Relaxed surfaces of ScSn6Te8 (R-3)

Miller indices refer to the conventional cell with roughly a = 10.3 Å, c = 16.5 Å. A slab's termination, or an adsorbate's site, needn't be the most stable one. Unless it was free, the lattice is the bulk crystal's, which may come from another functional.

A (0001) slab (2 Sc, 12 Sn and 16 Te atoms), relaxed in r2SCAN+rVV10:
30
Lattice="10.2317 0 0 -5.1159 8.8609 0 0 0 23.9459" pbc="T T F"
Te 1.016 2.184 7.454
Te -3.732 6.889 7.454
Te 2.716 8.649 7.454
Te 5.116 2.954 8.289
Sn -1.285 3.67 8.463
Sn 2.58 5.913 8.463
Sn -1.295 8.139 8.463
Sc 0 0 9.162
Sn 6.388 0.754 9.775
Sn 2.575 2.952 9.775
Sn 6.385 5.155 9.775
Te 0 5.907 9.87
Te 2.463 0.235 10.848
Te 8.797 2.015 10.848
Te 4.088 6.611 10.848
Te 1.434 3.892 13.098
Te -2.463 5.673 13.098
Te 1.028 8.157 13.098
Te 0 0 14.076
Sn 3.847 0.752 14.171
Sn 7.657 2.956 14.171
Sn 3.844 5.153 14.171
Sc 0 5.907 14.784
Sn 1.285 2.237 15.483
Sn -3.821 6.629 15.483
Sn 2.536 8.856 15.483
Te 5.116 2.954 15.657
Te -1.016 3.723 16.492
Te 2.4 6.119 16.492
Te -1.384 7.88 16.492
